Relaxed crystal structures

ZrFe4P12 (Im-3), relaxed in r2SCAN:
{"group": "Im-3", "cell": {"a": 7.719}, "sites": [["Zr", "2a", 0, 0, 0], ["Fe", "8c", 0.25, 0.25, 0.25], ["P", "24g", 0, 0.1485, 0.3479]]}

LaCo4P12 (Im-3), relaxed in r2SCAN:
{"group": "Im-3", "cell": {"a": 7.802}, "sites": [["La", "2a", 0, 0, 0], ["Co", "8c", 0.25, 0.25, 0.25], ["P", "24g", 0, 0.1499, 0.3559]]}

LiCo4P12 (Im-3), relaxed in r2SCAN:
{"group": "Im-3", "cell": {"a": 7.72}, "sites": [["Li", "2a", 0, 0, 0], ["Co", "8c", 0.25, 0.25, 0.25], ["P", "24g", 0, 0.1462, 0.3505]]}

ThFe4P12 (Im-3), relaxed in PBEsol:
{"group": "Im-3", "cell": {"a": 7.723}, "sites": [["Th", "2a", 0, 0, 0], ["Fe", "8c", 0.25, 0.25, 0.25], ["P", "24g", 0, 0.1535, 0.3508]]}
